Relaxed structures: P-3m1 HfTe2(0001) on Fm-3m Au(111)

7 cells of HfTe2(0001) on 13 of Au(111), with [1-540] along [3-41]; the film is strained by −0.1% and −0.1% in the plane and +0.2% along its normal. The learned potential PET-MAD placed the film on the substrate, for up to three pairs of terminations. DFT then relaxed up to 6 Å on each side of the interface, with the rest of the substrate held and the rest of the film rigid, and the same atoms of each slab alone.

The interface (65 Au, 14 Hf and 28 Te atoms), relaxed in r2SCAN+rVV10:
107
Lattice="-2.9074 10.0714 0 -7.2684 -7.5535 0 0 0 35.84" pbc="T T F"
Au -7.267 -5.878 6.588
Au -5.813 -3.36 6.588
Au -7.267 -0.842 6.588
Au -4.359 -0.842 6.588
Au -1.452 -0.842 6.588
Au -8.721 1.676 6.588
Au -5.813 1.676 6.588
Au -2.906 1.676 6.588
Au -7.267 4.194 6.588
Au -4.359 4.194 6.588
Au -1.452 4.194 6.588
Au -5.813 6.711 6.588
Au -2.906 6.711 6.588
Au -5.814 -5.04 9.016
Au -7.268 -2.522 9.016
Au -4.361 -2.522 9.016
Au -8.722 -0.004 9.016
Au -5.814 -0.004 9.016
Au -2.907 -0.004 9.016
Au -7.268 2.514 9.016
Au -4.361 2.514 9.016
Au -1.454 2.514 9.016
Au -5.814 5.032 9.016
Au -2.907 5.032 9.016
Au -4.361 7.549 9.016
Au -2.907 10.067 9.016
Au -7.268 -4.196 11.387
Au -4.361 -4.196 11.387
Au -8.722 -1.679 11.387
Au -5.815 -1.679 11.387
Au -2.907 -1.679 11.387
Au -7.268 0.839 11.387
Au -4.361 0.839 11.387
Au -1.454 0.839 11.387
Au -8.722 3.357 11.387
Au -5.815 3.357 11.387
Au -2.907 3.357 11.387
Au -4.361 5.875 11.387
Au -2.907 8.393 11.387
Au -7.25 -0.837 13.711
Au -4.345 -0.83 13.711
Au -1.425 -0.813 13.724
Au -5.803 1.704 13.713
Au -2.881 1.691 13.717
Au -4.358 4.213 13.719
Au -1.421 4.181 13.741
Au -5.823 6.728 13.744
Au -2.892 6.731 13.701
Au -7.242 -5.869 13.809
Au -5.803 -3.355 13.791
Au -8.693 1.719 13.752
Au -7.255 4.217 13.804
Au -2.877 5.065 16.048
Au -8.687 0.02 16.06
Au -5.784 0.033 16.056
Au -2.88 0.018 16.07
Au -4.326 2.541 16.067
Au -4.324 7.577 16.058
Au -5.779 -4.996 16.211
Au -7.253 -2.472 16.151
Au -4.332 -2.464 16.156
Au -10.137 2.52 16.176
Au -7.211 2.536 16.176
Au -1.445 2.537 16.169
Au -5.762 5.078 16.162
Te -8.079 -1.698 18.922
Te -4.156 -1.341 18.933
Te -6.468 1.94 18.943
Te -2.468 2.292 18.937
Te -4.814 5.508 18.929
Te -3.104 9.154 18.938
Te -5.818 -4.919 19.004
Hf -7.898 -3.948 20.742
Hf -3.946 -3.594 20.743
Hf -6.232 -0.36 20.689
Hf -2.285 0.006 20.694
Hf -4.577 3.237 20.694
Hf -2.91 6.84 20.667
Hf -8.52 2.879 20.755
Te -8.324 0.579 22.427
Te -4.375 0.967 22.415
Te -2.73 4.583 22.422
Te -4.971 7.807 22.424
Te -6.033 -2.613 22.451
Te -0.443 1.325 22.456
Te -6.64 4.2 22.457
Te -5.831 -4.896 25.693
Te -8.115 -1.659 25.693
Te -4.17 -1.299 25.693
Te -6.454 1.938 25.693
Te -2.508 2.298 25.693
Te -4.793 5.535 25.693
Te -3.131 9.132 25.693
Hf -7.908 -3.946 27.438
Hf -3.962 -3.586 27.438
Hf -6.247 -0.349 27.438
Hf -2.301 0.011 27.438
Hf -8.531 2.888 27.438
Hf -4.585 3.248 27.438
Hf -2.924 6.845 27.438
Te -6.04 -2.62 29.191
Te -8.324 0.617 29.191
Te -4.378 0.977 29.191
Te -0.432 1.336 29.191
Te -6.662 4.214 29.191
Te -2.717 4.574 29.191
Te -5.001 7.811 29.191

The strained slab of P-3m1 HfTe2(0001) alone (14 Hf and 28 Te atoms), relaxed in r2SCAN+rVV10:
42
Lattice="-2.9074 10.0714 0 -7.2684 -7.5535 0 0 0 24" pbc="T T F"
Te -5.822 -4.903 6.845
Te -8.106 -1.665 6.844
Te -4.162 -1.306 6.845
Te -6.446 1.931 6.845
Te -2.499 2.292 6.845
Te -4.784 5.529 6.844
Te -3.122 9.126 6.845
Hf -7.899 -3.945 8.6
Hf -3.95 -3.589 8.597
Hf -6.236 -0.352 8.599
Hf -2.291 0.01 8.599
Hf -8.52 2.888 8.598
Hf -4.576 3.245 8.598
Hf -2.913 6.846 8.6
Te -6.029 -2.624 10.348
Te -8.313 0.613 10.348
Te -4.367 0.972 10.348
Te -0.422 1.333 10.348
Te -6.652 4.209 10.348
Te -2.707 4.569 10.348
Te -4.992 7.806 10.347
Te -5.811 -4.9 13.658
Te -8.095 -1.663 13.658
Te -4.149 -1.303 13.658
Te -6.434 1.934 13.658
Te -2.488 2.294 13.658
Te -4.772 5.531 13.658
Te -3.111 9.128 13.658
Hf -7.888 -3.95 15.403
Hf -3.942 -3.59 15.403
Hf -6.227 -0.353 15.403
Hf -2.281 0.007 15.403
Hf -8.511 2.884 15.403
Hf -4.565 3.244 15.403
Hf -2.904 6.841 15.403
Te -6.019 -2.624 17.156
Te -8.304 0.613 17.156
Te -4.358 0.973 17.156
Te -0.412 1.332 17.156
Te -6.642 4.21 17.156
Te -2.697 4.57 17.156
Te -4.981 7.807 17.156
